Relaxed surfaces of YHf2N3 (P-3m1)

Miller indices refer to the conventional cell with roughly a = 3.3 Å, c = 8.1 Å. A slab's termination, or an adsorbate's site, needn't be the most stable one. Unless it was free, the lattice is the bulk crystal's, which may come from another functional.

A (10-12) slab with O added as an adsorbate (16 Hf, 24 N, 1 O and 8 Y atoms), relaxed in r2SCAN with the first 24 atoms held:
49
Lattice="6.5239 0 0 0 9.8677 0 0 0 22.4448" pbc="T T F"
N 1.631 4.82 6.432
N 4.893 4.82 6.432
Y 0 6.663 6.446
Y 3.262 6.663 6.446
N 1.631 1.693 6.545
N 4.893 1.693 6.545
Hf 0 3.298 6.616
Hf 3.262 3.298 6.616
N 1.631 8.461 6.553
N 4.893 8.461 6.553
Hf 0 0.108 6.695
Hf 3.262 0.108 6.695
N 0 3.252 8.667
N 3.262 3.252 8.667
N 0 6.792 8.737
N 3.262 6.792 8.737
N 0 0.086 8.756
N 3.262 0.086 8.756
Hf 1.631 1.695 8.895
Hf 4.893 1.695 8.895
Y 1.631 5.047 8.853
Y 4.893 5.047 8.853
Hf 1.631 8.305 8.888
Hf 4.893 8.305 8.888
Hf 0 6.717 11.039
Hf 3.262 6.722 11.04
Hf 0 0.136 11.084
Hf 3.262 0.129 11.085
Y 3.262 3.345 11.124
N 1.628 1.608 11.219
N 4.896 1.608 11.218
Y 0 3.332 11.15
N 1.624 8.325 11.182
N 4.9 8.326 11.183
N 1.624 5.168 11.269
N 4.9 5.168 11.269
Hf 1.63 8.324 13.242
Hf 4.894 8.325 13.242
N 3.262 9.727 13.241
Hf 1.636 5.124 13.327
Hf 4.888 5.124 13.327
N 3.262 3.733 13.404
N 0 6.739 13.36
N 3.262 6.739 13.375
N 0 9.802 13.432
N 0 3.653 13.573
Y 1.731 1.767 13.862
Y 4.793 1.767 13.862
O 3.262 1.687 15.251

A (10-12) slab with O added as an adsorbate (16 Hf, 24 N, 1 O and 8 Y atoms), relaxed in r2SCAN with the first 24 atoms held:
49
Lattice="6.5239 0 0 0 9.8677 0 0 0 22.4448" pbc="T T F"
N 1.631 4.82 6.432
N 4.893 4.82 6.432
Y 0 6.663 6.446
Y 3.262 6.663 6.446
N 1.631 1.693 6.545
N 4.893 1.693 6.545
Hf 0 3.298 6.616
Hf 3.262 3.298 6.616
N 1.631 8.461 6.553
N 4.893 8.461 6.553
Hf 0 0.108 6.695
Hf 3.262 0.108 6.695
N 0 3.252 8.667
N 3.262 3.252 8.667
N 0 6.792 8.737
N 3.262 6.792 8.737
N 0 0.086 8.756
N 3.262 0.086 8.756
Hf 1.631 1.695 8.895
Hf 4.893 1.695 8.895
Y 1.631 5.047 8.853
Y 4.893 5.047 8.853
Hf 1.631 8.305 8.888
Hf 4.893 8.305 8.888
Hf 0.032 0.081 11.079
Hf 3.23 0.081 11.079
Y 0.019 3.385 11.114
Y 3.243 3.385 11.114
Hf 0.035 6.713 11.051
Hf 3.227 6.713 11.051
N 1.631 1.619 11.229
N 4.893 1.616 11.206
N 4.893 5.147 11.227
N 1.631 8.327 11.242
N 4.893 8.342 11.155
N 1.631 5.18 11.32
N 3.422 6.727 13.191
N 6.364 6.727 13.191
Hf 4.893 8.313 13.213
Hf 4.893 5.127 13.282
N 0.008 9.802 13.419
N 3.254 9.802 13.419
Y 1.631 1.732 13.528
Y 4.893 1.759 13.5
N 0.012 3.61 13.545
N 3.25 3.61 13.545
Hf 1.631 8.173 13.539
Hf 1.631 5.183 13.558
O 1.631 6.731 14.932

A (10-12) slab with O added as an adsorbate (16 Hf, 24 N, 1 O and 8 Y atoms), relaxed in r2SCAN with the first 24 atoms held:
49
Lattice="6.5239 0 0 0 9.8677 0 0 0 22.4448" pbc="T T F"
N 1.631 4.82 6.432
N 4.893 4.82 6.432
Y 0 6.663 6.446
Y 3.262 6.663 6.446
N 1.631 1.693 6.545
N 4.893 1.693 6.545
Hf 0 3.298 6.616
Hf 3.262 3.298 6.616
N 1.631 8.461 6.553
N 4.893 8.461 6.553
Hf 0 0.108 6.695
Hf 3.262 0.108 6.695
N 0 3.252 8.667
N 3.262 3.252 8.667
N 0 6.792 8.737
N 3.262 6.792 8.737
N 0 0.086 8.756
N 3.262 0.086 8.756
Hf 1.631 1.695 8.895
Hf 4.893 1.695 8.895
Y 1.631 5.047 8.853
Y 4.893 5.047 8.853
Hf 1.631 8.305 8.888
Hf 4.893 8.305 8.888
Hf 3.263 0.101 11.063
Hf 6.523 0.101 11.063
Y 0.024 3.399 11.132
Y 3.238 3.399 11.132
Hf 0.035 6.678 11.077
Hf 3.227 6.678 11.077
N 1.631 1.62 11.217
N 4.893 1.623 11.199
N 1.631 5.196 11.188
N 1.631 8.317 11.203
N 4.893 8.319 11.199
N 4.893 5.16 11.291
N 3.289 6.738 13.343
N 6.496 6.737 13.344
Hf 1.631 8.288 13.27
Hf 4.893 8.299 13.257
Hf 4.892 5.076 13.361
N 0.005 9.812 13.381
N 3.257 9.812 13.381
Y 1.631 1.744 13.528
Y 4.893 1.755 13.521
N 3.312 3.534 13.497
N 6.473 3.534 13.498
Hf 1.631 5.093 13.845
O 1.636 5.252 15.631

A (10-12) slab (16 Hf, 24 N and 8 Y atoms), relaxed in r2SCAN with the first 24 atoms held:
48
Lattice="6.5239 0 0 0 9.8677 0 0 0 22.4448" pbc="T T F"
N 1.631 4.82 6.432
N 4.893 4.82 6.432
Y 0 6.663 6.446
Y 3.262 6.663 6.446
N 1.631 1.693 6.545
N 4.893 1.693 6.545
Hf 0 3.298 6.616
Hf 3.262 3.298 6.616
N 1.631 8.461 6.553
N 4.893 8.461 6.553
Hf 0 0.108 6.695
Hf 3.262 0.108 6.695
N 0 3.252 8.667
N 3.262 3.252 8.667
N 0 6.792 8.737
N 3.262 6.792 8.737
N 0 0.086 8.756
N 3.262 0.086 8.756
Hf 1.631 1.695 8.895
Hf 4.893 1.695 8.895
Y 1.631 5.047 8.853
Y 4.893 5.047 8.853
Hf 1.631 8.305 8.888
Hf 4.893 8.305 8.888
Hf 0 6.721 11.046
Hf 3.262 6.72 11.046
Hf 0 0.106 11.051
Hf 3.262 0.106 11.051
Y 0 3.367 11.092
Y 3.262 3.366 11.092
N 1.631 1.622 11.21
N 4.893 1.622 11.21
N 1.631 8.327 11.189
N 4.893 8.327 11.189
N 1.631 5.163 11.278
N 4.893 5.163 11.278
Hf 1.631 8.31 13.249
Hf 4.893 8.31 13.249
Hf 1.631 5.116 13.33
Hf 4.893 5.116 13.33
N 0 6.72 13.405
N 3.262 6.721 13.405
N 0 9.82 13.401
N 3.262 9.82 13.401
Y 1.631 1.748 13.5
Y 4.893 1.748 13.5
N 0 3.595 13.516
N 3.262 3.596 13.516
